Relaxed point defects in ZnTiO3 (R3c)

Each is one defect in a periodic cell, named by the atoms that it adds and removes. Nearby atoms may have rearranged, and its site needn't be the most stable one. Unless it was free, the lattice is the bulk crystal's, which may come from another functional.

Zn in place of one O atom (O47Ti16Zn17, charge +5, atomic moments summing to 0.9 μB), relaxed in r2SCAN:
80
Lattice="-5.0828 -8.8037 0 -10.1657 0 0 -5.0828 -2.9346 -9.1659" pbc="T T T"
Zn -15.224 -11.706 -9.12
Zn -12.697 -7.319 -9.131
Zn -7.67 -7.34 -9.147
Ti -17.738 -10.25 -8.458
Ti -15.295 -6.001 -8.499
Ti -12.723 -10.235 -8.427
Ti -10.161 -5.826 -8.286
O -14.395 -4.438 -7.724
O -9.308 -10.423 -7.596
O -14.244 -7.211 -7.556
O -6.628 -2.814 -7.577
O -14.352 -10.47 -7.537
O -12.034 -8.814 -7.456
O -17.16 -8.74 -7.525
O -9.13 -7.155 -7.518
O -11.787 -6.117 -7.476
O -6.678 -6.041 -7.498
O -11.734 -2.756 -7.524
O -9.511 -4.33 -7.448
Zn -10.132 -8.736 -6.989
Zn -15.262 -8.806 -6.867
Zn -12.578 -4.437 -6.83
Zn -7.627 -4.392 -6.831
Ti -4.949 -3.141 -6.763
Ti -12.752 -7.358 -6.112
Ti -7.643 -7.366 -6.131
Ti -10.152 -2.876 -6.121
O -5.995 -4.183 -5.371
O -8.725 -8.695 -5.272
O -13.76 -3.027 -5.328
O -15.915 -10.201 -5.229
O -13.751 -8.648 -5.237
O -11.069 -7.592 -5.225
O -16.197 -7.535 -5.235
O -13.367 -5.807 -5.233
O -8.286 -5.795 -5.239
O -11.207 -4.215 -5.236
O -8.515 -3.084 -5.222
Zn -10.212 -5.839 -4.667
Zn -17.793 -10.262 -4.617
Zn -15.275 -5.899 -4.628
Zn -7.839 -1.422 -4.401
Zn -5.123 -2.98 -4.101
Ti -7.732 -4.464 -3.855
Ti -15.322 -8.763 -3.847
Ti -10.14 -8.604 -3.795
Ti -12.654 -4.451 -3.815
O -11.82 -9.032 -3.069
O -6.851 -2.856 -3.078
O -4.273 -1.436 -3.122
O -6.802 -8.993 -2.967
O -6.628 -5.676 -3.006
O -4.227 -4.49 -2.986
O -12.11 -2.873 -2.975
O -14.635 -7.275 -2.941
O -9.468 -7.232 -2.885
O -11.712 -5.749 -2.95
O -9.294 -4.583 -2.94
O -9.237 -1.276 -2.902
Zn -12.727 -7.366 -2.321
Zn -10.206 -2.917 -2.332
Zn -7.574 -7.282 -2.231
Zn -5.082 -2.886 -1.787
Ti -5.066 -5.824 -1.575
Ti -10.16 -5.866 -1.511
Ti -7.631 -1.471 -1.525
Ti -2.516 -1.466 -1.546
O -8.588 -2.827 -0.755
O -8.288 -8.754 -0.698
O -13.329 -8.718 -0.713
O -11.159 -7.178 -0.655
O -6.108 -7.139 -0.699
O -13.62 -6.04 -0.694
O -10.856 -4.334 -0.667
O -11.065 -1.659 -0.684
O -8.533 -6.04 -0.62
O -5.726 -4.351 -0.591
O -3.508 -2.736 -0.581
O -6.018 -1.615 -0.562
Zn -15.249 -8.758 -0.518
